Relaxed structures: K(110) on LaAlO3(11−20) (rhombohedral perovskite structure)

The metal film is strained to fit the substrate, and the learned potential PET-MAD placed it. DFT then relaxed the substrate's upper half and the film's two nearest planes, with the rest of the film rigid.

The strained film alone (24 K atoms), relaxed in r2SCAN+rVV10:
24
Lattice="-7.5774 5.3435 0 -7.5365 -10.6871 0 0 0 35.122" pbc="T T F"
K -11.165 -7.031 18.139
K -7.401 -9.481 18.214
K -7.783 -3.729 18.172
K -3.803 -1.477 18.185
K -11.563 -1.255 18.232
K -7.55 1.459 18.19
K -11.345 -4.485 21.902
K -7.545 -7.089 21.964
K -5.506 -3.154 22.079
K -0.848 -1.155 22.062
K -9.283 -0.458 22.057
K -4.64 1.467 22.051
K -9.683 -8.282 25.827
K -4.645 -6.501 25.827
K -13.472 -5.611 25.827
K -8.434 -3.829 25.827
K -3.396 -2.048 25.827
K -7.185 0.624 25.827
K -7.164 -7.392 29.575
K -10.953 -4.72 29.575
K -5.915 -2.939 29.575
K -0.877 -1.158 29.575
K -9.704 -0.267 29.575
K -4.666 1.514 29.575

The substrate's slab alone (24 Al, 24 La and 72 O atoms), relaxed in r2SCAN+rVV10:
120
Lattice="-7.5774 5.3435 0 -7.5365 -10.6871 0 0 0 35.122" pbc="T T F"
O -7.526 -7.019 5.5
O -11.356 -3.673 5.5
O -3.793 -3.673 5.5
O -7.539 -1.675 5.5
O -3.806 1.671 5.5
O -7.553 3.668 5.5
La -9.434 -8.017 6.418
O -9.441 -5.346 6.412
La -9.448 -2.674 6.418
O -9.455 -0.002 6.412
O -1.891 -0.002 6.412
La -9.462 2.67 6.418
O -13.223 -5.345 6.539
O -5.66 -5.345 6.539
La -13.23 -2.674 6.457
La -5.666 -2.674 6.457
O -5.673 -0.001 6.539
La -5.68 2.669 6.457
Al -7.568 -5.563 6.594
Al -11.314 -5.128 6.594
Al -3.751 -5.128 6.594
Al -7.582 -0.22 6.594
Al -3.764 0.216 6.594
Al -7.596 5.124 6.594
O -7.593 -9.258 7.616
O -11.277 -6.776 7.615
O -7.607 -3.914 7.616
O -11.29 -1.433 7.615
O -3.727 -1.433 7.615
O -7.62 1.429 7.616
O -7.614 -6.543 8.091
O -11.269 -4.147 8.091
O -3.705 -4.147 8.091
O -7.628 -1.2 8.091
O -3.719 1.197 8.091
O -7.641 4.144 8.091
O -5.653 -8.016 9.063
O -5.666 -2.672 9.063
O -5.68 2.671 9.063
Al -7.531 -8.022 9.187
La -13.223 -5.345 9.209
La -9.441 -5.345 9.22
La -5.66 -5.345 9.209
Al -11.352 -2.667 9.187
Al -7.544 -2.679 9.187
Al -3.788 -2.667 9.187
La -9.454 -0.001 9.22
La -5.673 -0.001 9.209
La -1.891 -0.001 9.22
Al -7.558 2.665 9.187
Al -3.802 2.677 9.187
O -9.435 -8.016 9.293
O -9.448 -2.672 9.293
O -1.884 -2.672 9.293
O -7.434 -9.426 10.464
O -11.434 -6.605 10.464
O -7.448 -4.082 10.464
O -11.448 -1.261 10.464
O -3.884 -1.261 10.464
O -7.461 1.261 10.464
O -7.441 -6.754 10.614
O -11.441 -3.933 10.614
O -3.878 -3.933 10.614
O -7.455 -1.411 10.614
O -3.891 1.411 10.614
O -7.468 3.933 10.614
O -9.441 -5.344 11.786
O -9.455 -0.001 11.786
O -1.891 -0.001 11.786
La -9.435 -8.016 11.858
La -5.653 -8.017 11.869
Al -15.101 -5.35 11.891
Al -7.537 -5.35 11.891
Al -11.345 -5.338 11.891
Al -3.781 -5.338 11.891
La -9.449 -2.673 11.858
La -5.666 -2.673 11.869
La -1.885 -2.673 11.858
Al -7.551 -0.007 11.891
Al -3.795 0.005 11.891
La -5.68 2.671 11.869
O -13.223 -5.344 12.015
O -5.659 -5.344 12.015
O -5.673 0 12.015
O -7.607 -9.214 12.986
O -11.262 -6.818 12.986
O -7.621 -3.871 12.986
O -11.276 -1.475 12.986
O -3.712 -1.475 12.986
O -7.634 1.473 12.986
O -7.599 -6.585 13.463
O -11.283 -4.104 13.462
O -3.719 -4.104 13.462
O -7.612 -1.242 13.463
O -3.733 1.239 13.462
O -7.626 4.102 13.463
Al -7.562 -8.235 14.483
Al -11.308 -7.799 14.483
Al -7.575 -2.891 14.483
O -13.23 -2.674 14.538
O -5.666 -2.674 14.538
Al -11.322 -2.455 14.483
Al -3.758 -2.455 14.483
Al -7.589 2.452 14.483
O -5.68 2.669 14.538
La -13.223 -5.345 14.621
La -5.66 -5.345 14.621
La -5.673 -0.001 14.621
O -9.435 -8.016 14.664
La -9.441 -5.346 14.659
O -9.448 -2.672 14.664
O -1.885 -2.672 14.664
La -9.455 -0.002 14.659
La -1.891 -0.002 14.659
O -7.52 -9.69 15.577
O -11.35 -6.344 15.577
O -7.534 -4.346 15.577
O -11.364 -1.001 15.577
O -3.8 -1.001 15.577
O -7.547 0.997 15.577

The strained film alone (24 K atoms), relaxed in r2SCAN+rVV10:
24
Lattice="-7.5774 5.3435 0 -7.5365 -10.6871 0 0 0 35.122" pbc="T T F"
K -9.957 -8.302 17.841
K -4.92 -6.52 17.841
K -13.746 -5.63 17.841
K -8.708 -3.849 17.841
K -3.67 -2.067 17.841
K -7.459 0.604 17.841
K -7.438 -7.411 21.59
K -11.227 -4.739 21.59
K -6.189 -2.958 21.59
K -1.151 -1.177 21.59
K -9.978 -0.286 21.59
K -4.94 1.495 21.59
K -9.957 -8.302 25.339
K -4.92 -6.52 25.339
K -13.746 -5.63 25.339
K -8.708 -3.849 25.339
K -3.67 -2.067 25.339
K -7.459 0.604 25.339
K -7.438 -7.411 29.087
K -11.227 -4.739 29.087
K -6.189 -2.958 29.087
K -1.151 -1.177 29.087
K -9.978 -0.286 29.087
K -4.94 1.495 29.087
